Relaxed surfaces of TiMoN2 (P63/mmc)

Miller indices refer to the conventional cell with roughly a = 2.9 Å, c = 20.9 Å. A slab's termination, or an adsorbate's site, needn't be the most stable one. Unless it was free, the lattice is the bulk crystal's, which may come from another functional.

A (10-10) slab (20 Mo, 40 N and 20 Ti atoms), relaxed in r2SCAN:
80
Lattice="2.9407 0 0 0 20.8861 0 0 0 29.9803" pbc="T T F"
Mo 0 14.249 7.716
Mo 0 17.08 7.716
N 1.47 12.863 8.144
N 1.47 18.466 8.144
N 1.47 15.665 8.316
Ti 0 11.772 9.123
Ti 0 19.557 9.123
N 1.47 0.011 9.81
N 1.47 10.432 9.81
Mo 1.47 14.27 10.018
Mo 1.47 17.059 10.018
Ti 0 1.141 10.757
Ti 0 9.302 10.757
N 0 12.929 10.78
N 0 18.4 10.78
N 0 15.665 10.879
N 1.47 2.497 11.546
N 1.47 7.946 11.546
Ti 1.47 11.62 11.636
Ti 1.47 19.71 11.636
N 1.47 5.222 11.662
N 0 0.032 12.421
Mo 0 3.849 12.366
Mo 0 6.594 12.366
N 0 10.411 12.421
Mo 0 14.271 12.55
Mo 0 17.058 12.55
Ti 1.47 1.215 13.223
Ti 1.47 9.228 13.223
N 1.47 12.981 13.349
N 1.47 18.348 13.349
N 1.47 15.665 13.382
N 0 2.554 14.1
N 0 5.222 14.114
N 0 7.889 14.1
Ti 0 11.58 14.119
Ti 0 19.75 14.119
Mo 1.47 3.829 14.923
Mo 1.47 6.614 14.923
N 1.47 0 14.99
N 1.47 10.443 14.99
Mo 1.47 14.272 15.057
Mo 1.47 17.057 15.057
Ti 0 1.137 15.861
Ti 0 9.306 15.861
N 0 12.997 15.88
N 0 15.665 15.866
N 0 18.332 15.88
N 1.47 2.538 16.632
N 1.47 5.222 16.598
N 1.47 7.905 16.632
Ti 1.47 11.658 16.757
Ti 1.47 19.671 16.757
Mo 0 3.828 17.43
Mo 0 6.615 17.43
N 0 10.475 17.56
Mo 0 14.292 17.614
Mo 0 17.037 17.614
N 0 20.854 17.56
Ti 1.47 1.176 18.344
Ti 1.47 9.267 18.344
N 1.47 15.665 18.318
N 1.47 12.94 18.434
N 1.47 18.39 18.434
N 0 5.222 19.101
N 0 2.486 19.201
N 0 7.957 19.201
Ti 0 11.584 19.223
Ti 0 19.745 19.223
Mo 1.47 3.827 19.963
Mo 1.47 6.616 19.963
N 1.47 10.455 20.171
N 1.47 20.875 20.171
Ti 0 1.329 20.857
Ti 0 9.114 20.857
N 1.47 5.222 21.664
N 1.47 2.42 21.836
N 1.47 8.023 21.836
Mo 0 3.806 22.264
Mo 0 6.637 22.264

A (10-11) slab (20 Mo, 40 N and 20 Ti atoms), relaxed in r2SCAN with the first 36 atoms held:
80
Lattice="2.9407 0 0 1.4704 21.0408 0 0 0 29.1226" pbc="T T F"
Mo 1.47 5.635 11.661
Ti 2.941 0.121 11.843
N 1.47 9.442 12.125
Ti 2.941 18.762 12.406
Mo 1.47 13.248 12.589
Ti 2.941 8.191 12.827
N 1.47 1.399 12.854
Mo 1.47 16.002 12.925
N 1.47 4.053 13.178
N 2.941 11.868 13.276
N 1.47 19.808 13.389
N 1.47 6.707 13.502
N 2.941 14.522 13.599
Mo 2.941 2.573 13.853
Ti 1.47 10.384 13.95
N 2.941 17.176 13.923
Mo 2.941 5.327 14.189
Ti 2.941 20.853 14.371
N 2.941 9.133 14.653
Ti 1.47 18.454 14.934
Mo 2.941 12.939 15.117
N 2.941 1.091 15.382
Ti 1.47 7.882 15.355
Mo 2.941 15.693 15.453
N 2.941 3.745 15.706
N 1.47 11.56 15.804
N 2.941 19.5 15.917
N 2.941 6.399 16.03
N 1.47 14.214 16.127
Mo 1.47 2.265 16.381
Ti 2.941 10.076 16.478
N 1.47 16.868 16.451
Mo 1.47 5.019 16.717
Ti 1.47 20.545 16.899
N 1.47 8.825 17.181
Ti 2.941 18.146 17.462
Ti 2.941 19.252 7.529
Mo 1.47 13.767 7.81
N 2.94 12.322 8.096
Mo 1.47 16.601 8.069
N 1.47 20.445 8.244
N 2.941 15.134 8.494
N 2.941 17.827 8.927
Ti 1.47 11.119 8.955
Ti 1.47 0.416 9.36
N 2.94 9.719 9.511
Ti 1.47 19.015 9.9
Mo 2.941 13.517 10.069
N 2.941 1.657 10.33
Ti 1.47 8.499 10.354
Mo 2.941 16.302 10.425
N 1.47 12.111 10.705
N 2.941 4.344 10.787
N 2.941 20.126 10.856
N 2.941 7.071 10.993
N 1.47 14.832 11.081
Mo 1.47 2.897 11.309
Ti 2.941 10.71 11.445
N 1.47 17.498 11.42
Mo 1.47 12.62 17.656
N 1.47 0.725 17.92
Ti 2.941 7.554 17.857
Mo 1.47 15.368 17.947
N 1.47 3.444 18.211
N 2.941 11.186 18.313
N 2.941 13.842 18.487
N 1.47 19.21 18.498
N 1.47 6.155 18.59
N 2.941 16.476 18.681
Mo 2.941 1.956 18.871
Ti 1.47 9.751 18.962
Mo 2.941 4.73 19.207
Ti 2.941 20.389 19.382
N 2.941 8.537 19.8
Ti 1.47 7.146 20.332
N 2.941 0.365 20.485
N 2.941 3.137 20.742
Mo 1.47 1.678 21.157
N 2.941 5.898 21.165
Mo 1.47 4.46 21.49

A (20-21) slab (36 Mo, 72 N and 36 Ti atoms), relaxed in r2SCAN with the first 79 atoms held:
144
Lattice="2.9407 0 0 1.4704 41.8498 0 0 0 29.4853" pbc="T T F"
Ti 2.941 29.91 11.707
Mo 2.941 3.517 11.799
Ti 1.47 19.435 11.918
N 2.941 33.608 11.932
Mo 2.941 6.287 11.967
N 1.47 23.132 12.144
N 2.941 36.276 12.095
N 2.941 10.114 12.201
N 1.47 25.801 12.307
N 2.941 38.945 12.257
Mo 2.941 13.941 12.434
Ti 1.47 0.793 12.483
N 1.47 28.47 12.469
Mo 2.941 16.71 12.603
Ti 1.47 32.167 12.695
N 2.941 20.537 12.836
Ti 1.47 8.908 12.978
Mo 2.941 24.365 13.07
N 1.47 12.605 13.203
Mo 2.941 27.134 13.238
Ti 1.47 40.282 13.189
N 2.941 2.13 13.415
N 1.47 15.274 13.366
N 1.47 17.943 13.528
N 2.941 30.961 13.472
N 2.941 4.799 13.578
N 2.941 7.467 13.74
Mo 2.941 34.788 13.705
Ti 1.47 21.64 13.754
Mo 2.941 37.558 13.874
Ti 2.941 11.165 13.966
N 2.941 41.385 14.107
Ti 1.47 29.755 14.249
Mo 1.47 3.362 14.341
Mo 1.47 6.132 14.509
Ti 2.941 19.28 14.46
N 1.47 33.453 14.474
N 1.47 36.121 14.637
N 1.47 9.959 14.743
N 2.941 22.977 14.686
N 2.941 25.646 14.849
N 1.47 38.79 14.799
Ti 2.941 0.638 15.025
Mo 1.47 13.786 14.976
N 2.941 28.315 15.011
Mo 1.47 16.555 15.145
Ti 2.941 32.012 15.237
N 1.47 20.382 15.378
Ti 2.941 8.753 15.52
Mo 1.47 24.21 15.612
N 2.941 12.45 15.745
Ti 2.941 40.127 15.731
Mo 1.47 26.979 15.78
N 2.941 15.119 15.908
N 1.47 1.975 15.957
N 1.47 30.806 16.014
N 1.47 4.644 16.12
N 2.941 17.788 16.07
Mo 1.47 34.633 16.247
N 1.47 7.312 16.282
Ti 2.941 21.485 16.296
Mo 1.47 37.403 16.416
Ti 1.47 11.01 16.508
N 1.47 41.23 16.649
Ti 2.941 29.6 16.791
Mo 2.941 3.207 16.883
Ti 1.47 19.125 17.002
N 2.941 33.298 17.016
Mo 2.941 5.977 17.051
N 1.47 22.822 17.228
N 2.941 35.966 17.179
N 2.941 9.804 17.285
N 2.941 38.635 17.341
N 1.47 25.491 17.391
Mo 2.941 13.631 17.518
Ti 1.47 0.483 17.567
N 1.47 28.16 17.553
Mo 2.941 16.4 17.687
Ti 1.47 31.857 17.779
Mo 2.941 14.222 7.642
Mo 2.941 17.019 7.807
N 1.47 12.8 8.05
N 1.47 15.589 8.307
Ti 1.47 40.479 8.283
N 1.47 18.368 8.417
Mo 2.941 35.032 8.89
N 2.941 41.707 8.932
Ti 2.941 11.603 8.953
Mo 2.941 37.868 8.975
N 1.47 33.626 9.312
Ti 2.941 19.474 9.455
N 1.47 36.426 9.491
N 1.47 10.237 9.567
N 1.47 39.142 9.766
Mo 1.47 14.083 9.933
Ti 2.941 0.938 9.991
Mo 1.47 16.87 10.108
N 1.47 20.764 10.201
Ti 2.941 32.455 10.241
Ti 2.941 9.072 10.484
N 2.941 12.696 10.632
Ti 2.941 40.379 10.671
N 2.941 15.428 10.847
N 1.47 31.071 10.82
N 1.47 2.23 10.884
N 2.941 18.158 10.974
N 1.47 4.94 11.184
N 1.47 7.677 11.214
Mo 1.47 34.93 11.182
Ti 2.941 21.8 11.251
Mo 1.47 37.705 11.35
Ti 1.47 11.341 11.444
N 1.47 41.548 11.559
Ti 1.47 8.575 18.039
N 2.941 20.239 17.978
Mo 2.941 24.067 18.116
Ti 1.47 39.963 18.224
N 1.47 12.232 18.264
N 1.47 14.899 18.291
N 1.47 17.54 18.348
Mo 2.941 26.82 18.28
N 2.941 1.748 18.514
N 2.941 4.486 18.637
Ti 1.47 21.472 18.74
N 2.941 30.703 18.671
N 2.941 7.218 18.852
Ti 2.941 10.838 19.006
Ti 1.47 29.326 19.219
N 2.941 41.007 19.277
Mo 1.47 3.036 19.38
Mo 1.47 5.828 19.553
N 2.941 22.591 19.786
N 1.47 9.672 19.917
N 2.941 25.343 19.931
Ti 2.941 0.448 20.049
N 2.941 28.099 20.124
Mo 1.47 23.928 20.432
Ti 2.941 8.311 20.531
Mo 1.47 26.69 20.593
N 1.47 1.528 21.089
N 1.47 4.323 21.178
N 1.47 7.111 21.433
Mo 2.941 2.882 21.673
Mo 2.941 5.692 21.845

A (10-12) slab (20 Mo, 40 N and 20 Ti atoms), relaxed in r2SCAN:
80
Lattice="2.9407 0 0 0 21.4982 0 0 0 27.7284" pbc="T T F"
Mo 0 13.717 7.643
N 1.47 12.259 7.719
Ti 1.47 19.09 7.932
Mo 0 16.473 8.232
Ti 0 10.983 8.441
N 1.47 14.979 8.5
N 0 20.202 8.747
N 1.47 9.527 8.818
N 1.47 1.541 8.924
N 1.47 17.593 9.232
N 1.47 4.088 9.506
Ti 0 8.217 9.481
Ti 1.47 21.289 9.744
Mo 0 2.552 9.864
Mo 1.47 13.204 9.867
N 1.47 6.719 9.954
N 0 11.739 10.314
Ti 0 18.694 10.341
Mo 0 5.23 10.465
Mo 1.47 15.923 10.552
Ti 1.47 10.264 10.866
N 0 14.388 11.042
N 0 0.875 11.172
N 1.47 19.73 11.332
N 0 8.912 11.354
N 0 17.004 11.662
N 0 3.469 11.836
Ti 1.47 7.581 11.877
Mo 1.47 1.92 12.285
N 0 6.076 12.438
Mo 0 12.636 12.361
Ti 0 20.622 12.411
N 1.47 11.194 12.83
Ti 1.47 18.17 12.77
Mo 1.47 4.633 12.943
Mo 0 15.358 13.009
Ti 0 9.645 13.282
N 1.47 13.8 13.484
N 1.47 0.26 13.618
N 1.47 8.336 13.864
N 0 19.085 13.864
N 1.47 16.412 14.11
N 1.47 2.872 14.244
Ti 0 7.027 14.446
Mo 0 1.313 14.72
Mo 1.47 12.039 14.785
N 1.47 5.477 14.899
Ti 1.47 19.999 14.959
N 0 10.595 15.291
Ti 0 17.548 15.318
Mo 0 4.036 15.368
Mo 1.47 14.751 15.443
Ti 1.47 9.09 15.851
N 0 13.202 15.893
N 0 21.165 16.066
N 0 7.759 16.374
N 1.47 18.439 16.396
N 0 15.796 16.557
N 0 2.283 16.686
Ti 1.47 6.407 16.862
Mo 1.47 0.748 17.176
Mo 0 11.441 17.263
N 0 4.932 17.414
Ti 0 19.476 17.387
N 1.47 9.953 17.774
Mo 1.47 3.467 17.861
Mo 0 14.119 17.864
Ti 1.47 16.881 17.985
Ti 0 8.454 18.247
N 1.47 12.584 18.222
N 1.47 20.577 18.496
N 1.47 15.13 18.804
N 1.47 7.144 18.911
N 0 17.967 18.981
N 1.47 1.692 19.228
Ti 0 5.688 19.287
Mo 0 0.198 19.496
Ti 1.47 19.08 19.797
N 1.47 4.412 20.01
Mo 0 2.954 20.085
